Relaxed structures: P6/mmm ScB2(10-11) on P3121 GaAsO4(01-12)

5 cells of ScB2(10-11) on 1 of GaAsO4(01-12), with [2-1-1-3] along [2-1-10]; the film is strained by +4.6% and −4.2% in the plane and −0.1% along its normal. The learned potential PET-MAD placed the film on the substrate, for up to three pairs of terminations. DFT then relaxed up to 6 Å on each side of the interface, with the rest of the substrate held and the rest of the film rigid, and the same atoms of each slab alone.

The interface (18 As, 60 B, 18 Ga, 72 O and 30 Sc atoms), relaxed in r2SCAN+rVV10:
198
Lattice="4.9258 0 0 0 14.2574 0 0 0 46.08" pbc="T T F"
O 3.5 9.54 6.955
O 4.348 3.028 7.159
O 4.255 0.207 7.7
O 1.82 7.431 7.656
O 1.969 4.442 8.136
As 2.764 8.754 8.147
As 3.611 4.113 8.271
O 4.353 5.613 8.294
O 2.089 12.904 8.272
Ga 4.755 1.777 8.506
Ga 1.178 6.071 8.622
O 4.473 11.758 8.589
As 3.688 13.233 8.679
Ga 1.285 11.439 8.981
O 1.647 9.729 9.09
O 3.76 8.214 9.455
O 3.791 2.99 9.576
O 1.172 1.303 9.683
O 3.817 13.797 10.273
O 1.324 6.549 10.402
O 1.691 11.88 10.994
O 4.203 4.917 11.146
Ga 3.58 8.741 11.167
As 1.05 1.697 11.344
O 4.439 10.4 11.507
O 1.795 3.166 11.642
As 0.291 6.144 11.664
Ga 2.761 13.332 11.672
O 4.407 1.822 11.929
O 1.924 9.167 11.851
Ga 3.562 3.468 12.038
As 1.092 10.605 12.028
O 1.708 0.421 12.246
O 4.231 7.393 12.232
O 1.287 5.69 12.935
O 3.792 12.87 13.09
O 1.329 11.101 13.631
O 3.75 4.023 13.786
O 1.768 2.32 14.489
O 4.171 9.292 14.475
Ga 1.099 6.245 14.683
As 3.555 13.366 14.693
O 4.292 0.614 14.945
O 1.931 7.856 15.017
As 2.742 3.58 15.069
Ga 0.264 10.709 15.069
O 1.931 13.562 15.122
O 4.292 6.546 15.193
As 3.555 8.052 15.445
Ga 1.099 0.915 15.456
O 1.768 4.84 15.65
O 4.171 12.126 15.663
O 3.75 3.137 16.353
O 1.329 10.317 16.508
O 3.792 8.548 17.049
O 1.287 1.47 17.203
O 1.708 6.739 17.893
O 4.231 14.025 17.907
Ga 3.562 3.692 18.101
As 1.092 10.813 18.111
O 4.394 5.303 18.435
O 1.829 12.319 18.363
As 0.279 1.027 18.487
Ga 2.727 8.156 18.487
O 4.394 11.009 18.54
O 1.829 3.994 18.611
As 1.092 5.499 18.863
Ga 3.562 12.62 18.874
O 4.231 2.288 19.068
O 1.708 9.573 19.081
O 1.287 0.585 19.771
O 3.792 7.764 19.925
O 1.329 5.995 20.467
O 3.75 13.175 20.621
O 4.171 4.187 21.311
O 1.768 11.472 21.325
Ga 1.184 1.192 21.514
As 3.551 8.272 21.511
O 4.279 9.774 21.686
Ga 0.233 5.623 21.874
As 2.739 12.719 21.89
O 2.039 2.737 22
O 1.94 8.465 21.953
O 4.406 1.498 22.099
Ga 1.067 10.055 22.262
As 3.661 2.987 22.395
O 4.234 7.083 22.491
O 1.845 14.024 22.478
O 1.433 5.223 23.19
O 3.659 12.183 23.184
O 4.079 3.617 23.912
O 0.873 10.605 23.957
O 0.184 14.242 24.7
O 2.426 1.811 24.796
As 1.523 5.684 24.785
O 2.456 7.091 24.802
Ga 4.066 12.707 24.86
As 1.613 0.509 25.373
As 0.939 10.208 25.646
Ga 3.644 3.342 25.731
O 0.075 5.855 25.676
O 2.096 4.439 25.774
O 0.166 8.616 25.948
O 2.642 13.483 25.873
O 4.424 11.373 26.014
Ga 3.74 7.251 26.107
O 1.177 1.029 27.017
O 3.139 9.413 27.287
B 4.064 3.42 27.871
Sc 0.651 5.541 27.977
B 3.137 6.43 28.038
B 0.142 0.601 28.07
Sc 3.707 11.247 28.081
Sc 1.705 2.718 28.24
B 2.121 9.161 28.173
Sc 2.624 14.046 28.223
Sc 4.706 8.449 28.279
B 1.203 12.022 28.25
B 4.065 1.84 28.639
B 3.121 4.78 28.571
B 0.175 13.278 28.674
B 2.063 7.547 28.76
B 1.112 10.445 28.754
B 2.959 1.504 30.038
B 2.002 4.399 30.018
B 0.978 7.193 30.094
B 4.919 10.072 30.12
B 3.966 12.92 30.082
Sc 4.442 3.58 30.334
Sc 3.469 6.429 30.43
Sc 0.515 0.723 30.462
Sc 2.461 9.272 30.536
Sc 1.531 12.127 30.52
B 1.937 2.781 30.741
B 0.953 5.604 30.778
B 4.885 8.464 30.816
B 3.923 11.33 30.811
B 2.934 14.175 30.787
B 0.847 2.426 32.21
B 4.793 5.254 32.216
B 3.805 8.111 32.241
B 2.832 10.975 32.239
B 1.843 13.828 32.234
Sc 3.291 1.622 32.564
Sc 2.309 4.469 32.562
Sc 1.319 7.302 32.587
Sc 0.334 10.167 32.588
Sc 4.28 13.029 32.582
B 0.8 0.811 32.942
B 4.741 3.663 32.942
B 3.756 6.514 32.942
B 2.771 9.366 32.942
B 1.786 12.217 32.942
B 4.624 0.458 34.381
B 3.639 3.31 34.381
B 2.654 6.161 34.381
B 1.668 9.013 34.381
B 0.683 11.864 34.381
Sc 1.169 2.509 34.734
Sc 0.184 5.361 34.734
Sc 4.124 8.212 34.734
Sc 3.139 11.064 34.734
Sc 2.154 13.915 34.734
B 3.597 1.708 35.084
B 2.612 4.559 35.084
B 1.627 7.411 35.084
B 0.642 10.262 35.084
B 4.583 13.114 35.084
B 2.523 1.359 36.541
B 1.538 4.211 36.541
B 0.553 7.062 36.541
B 4.494 9.914 36.541
B 3.509 12.765 36.541
Sc 0.037 0.559 36.831
Sc 3.978 3.411 36.831
Sc 2.993 6.263 36.831
Sc 2.007 9.114 36.831
Sc 1.022 11.965 36.831
B 1.517 2.615 37.246
B 0.532 5.467 37.246
B 4.472 8.318 37.246
B 3.487 11.17 37.246
B 2.502 14.021 37.246
B 0.365 2.248 38.718
B 4.306 5.1 38.718
B 3.32 7.951 38.718
B 2.335 10.803 38.718
B 1.35 13.654 38.718
Sc 2.829 1.444 39.073
Sc 1.844 4.295 39.073
Sc 0.859 7.146 39.073
Sc 4.799 9.998 39.073
Sc 3.814 12.849 39.073
B 0.302 0.637 39.175
B 4.242 3.488 39.175
B 3.257 6.34 39.175
B 2.272 9.191 39.175
B 1.287 12.043 39.175

The strained slab of P6/mmm ScB2(10-11) alone (60 B and 30 Sc atoms), relaxed in r2SCAN+rVV10:
90
Lattice="4.9258 0 0 0 14.2574 0 0 0 25.6" pbc="T T F"
B 0.247 0.663 7.288
B 4.187 3.514 7.289
B 3.202 6.366 7.289
B 2.217 9.217 7.289
B 1.231 12.069 7.289
Sc 1.663 2.707 7.384
Sc 0.678 5.558 7.383
Sc 4.619 8.41 7.384
Sc 3.634 11.261 7.384
Sc 2.648 14.113 7.383
B 4.123 1.903 7.765
B 3.138 4.755 7.765
B 2.152 7.606 7.765
B 1.167 10.458 7.764
B 0.182 13.309 7.765
B 2.95 1.528 9.212
B 1.964 4.379 9.212
B 0.979 7.231 9.212
B 4.92 10.082 9.212
B 3.935 12.933 9.212
Sc 0.516 0.738 9.612
Sc 4.457 3.59 9.613
Sc 3.471 6.441 9.612
Sc 2.486 9.293 9.613
Sc 1.501 12.144 9.613
B 1.947 2.784 9.916
B 0.962 5.635 9.916
B 4.903 8.487 9.916
B 3.918 11.338 9.916
B 2.933 14.19 9.916
B 0.867 2.435 11.372
B 4.808 5.286 11.372
B 3.822 8.138 11.372
B 2.837 10.989 11.372
B 1.852 13.841 11.372
Sc 3.31 1.635 11.708
Sc 2.325 4.487 11.708
Sc 1.339 7.338 11.708
Sc 0.354 10.19 11.708
Sc 4.295 13.041 11.708
B 0.824 0.833 12.08
B 4.764 3.685 12.08
B 3.779 6.536 12.08
B 2.794 9.388 12.08
B 1.809 12.239 12.08
B 4.647 0.48 13.52
B 3.662 3.332 13.52
B 2.677 6.183 13.52
B 1.691 9.035 13.52
B 0.706 11.886 13.52
Sc 1.192 2.531 13.872
Sc 0.207 5.383 13.872
Sc 4.147 8.234 13.872
Sc 3.162 11.086 13.872
Sc 2.177 13.937 13.872
B 3.621 1.73 14.223
B 2.635 4.581 14.223
B 1.65 7.433 14.223
B 0.665 10.284 14.223
B 4.606 13.136 14.223
B 2.546 1.381 15.679
B 1.561 4.233 15.679
B 0.576 7.084 15.679
B 4.517 9.936 15.679
B 3.532 12.787 15.679
Sc 0.06 0.582 15.969
Sc 4.001 3.433 15.969
Sc 3.016 6.285 15.969
Sc 2.03 9.136 15.969
Sc 1.045 11.987 15.969
B 1.54 2.637 16.385
B 0.555 5.489 16.385
B 4.495 8.34 16.385
B 3.51 11.192 16.385
B 2.525 14.043 16.385
B 0.388 2.271 17.857
B 4.329 5.122 17.857
B 3.344 7.973 17.857
B 2.358 10.825 17.857
B 1.373 13.676 17.857
Sc 2.852 1.466 18.211
Sc 1.867 4.317 18.211
Sc 0.882 7.168 18.211
Sc 4.822 10.02 18.211
Sc 3.837 12.871 18.211
B 0.325 0.659 18.314
B 4.266 3.51 18.314
B 3.28 6.362 18.314
B 2.295 9.213 18.314
B 1.31 12.065 18.314
